Relaxed point defects in SrB4O7 (Pmn21)

Each is one defect in a periodic cell, named by the atoms that it adds and removes. Nearby atoms may have rearranged, and its site needn't be the most stable one. Unless it was free, the lattice is the bulk crystal's, which may come from another functional.

One O vacancy (B40O69Sr10), relaxed in r2SCAN:
119
Lattice="0 -4.4287 8.4757 0 8.8573 4.2378 -10.7193 13.286 8.4757" pbc="T T T"
O -1.471 1.598 1.803
B -1.255 2.995 2.168
O -2.984 5.009 3.502
O -1.498 3.182 3.572
Sr -0.043 0.875 4.081
B -2.708 3.635 4.124
B -4.057 5.882 4.203
O -2.428 3.841 5.631
O -3.919 5.657 5.631
O -2.376 8.289 5.613
O -3.884 10.09 5.632
O -0.039 3.397 5.822
O -0.012 7.863 5.887
O -1.539 1.575 6.018
O -1.524 6.009 6.006
B -2.705 5.224 6.221
Sr -5.368 7.933 6.183
B -2.669 9.665 6.222
B -1.331 2.977 6.312
B -1.314 7.411 6.319
O -1.457 3.221 7.74
O -2.983 5.02 7.733
O -1.467 7.63 7.749
O -7.772 9.435 7.665
O -2.971 9.45 7.735
O -9.273 12.076 7.725
O -1.427 -1.212 7.761
O -5.36 5.445 7.995
O -5.372 9.849 7.975
O -5.362 14.305 7.988
O -3.847 2.842 8.145
O -6.933 7.254 8.075
O -3.856 7.286 8.139
O -6.892 11.69 8.144
O -3.887 11.706 8.157
Sr 0 0.948 8.328
B -2.673 3.64 8.336
Sr 0 5.361 8.314
B -2.678 8.066 8.339
B -8.06 12.496 8.323
B -4.06 5.879 8.443
B -6.683 10.274 8.418
B -4.074 10.294 8.442
B -6.669 14.731 8.436
O -2.388 3.851 9.85
O -6.842 10.016 9.825
O -8.375 12.736 9.837
O -2.321 -0.574 9.867
O -3.905 5.651 9.868
O -2.383 8.265 9.856
O -3.925 10.047 9.866
O -6.82 14.497 9.86
O -0.008 3.43 10.093
O -9.222 10.451 10.22
O -1.519 1.597 10.27
O -1.508 6.01 10.265
Sr -5.364 3.494 10.43
Sr -5.371 7.911 10.419
B -8.074 9.615 10.383
Sr -5.362 12.348 10.432
O -9.177 14.928 10.422
O -10.63 16.779 10.382
B -2.683 0.786 10.462
B -2.689 5.226 10.457
B -2.703 9.635 10.459
B -8.023 14.086 10.489
B -1.306 3.001 10.56
B -1.295 7.409 10.568
B -9.424 11.847 10.553
B -9.27 16.338 10.785
O -7.761 9.425 11.921
O -1.441 3.239 11.985
O -2.973 5.024 11.97
O -2.965 9.441 11.976
O -9.264 12.058 11.981
O -7.714 13.831 11.973
O -5.348 5.454 12.226
O -5.356 9.849 12.216
O -6.888 7.282 12.333
B -8.15 16.873 12.343
O -3.834 2.855 12.371
O -3.825 7.289 12.39
O -6.875 11.679 12.357
B -8.067 8.068 12.523
Sr -10.716 18.642 12.521
B -2.661 3.653 12.572
B -2.643 8.068 12.592
B -6.666 10.279 12.65
B -8.043 12.473 12.571
B -6.66 5.89 12.657
B -4.043 5.886 12.682
B -4.053 10.288 12.678
B -6.676 14.728 12.664
O -8.448 17.123 13.968
O -6.801 5.69 14.083
O -8.354 8.28 14.054
O -3.905 10.045 14.101
O -6.819 10.051 14.076
O -8.325 12.688 14.087
O -6.82 14.515 14.093
O -10.715 12.277 14.349
O -9.207 10.439 14.497
O -9.22 14.852 14.456
Sr -5.373 7.921 14.67
B -8.034 9.64 14.67
B -8.034 14.079 14.677
B -9.44 16.268 14.735
B -9.412 11.841 14.802
O -7.741 9.435 16.192
O -9.276 12.075 16.235
O -7.743 13.875 16.192
O -9.283 16.5 16.169
O -6.884 11.703 16.602
Sr -10.671 9.803 16.835
B -8.055 12.502 16.816
O -8.299 12.733 18.319
O -9.202 14.889 18.689
B -8.019 14.106 18.892
B -9.421 16.283 19.007
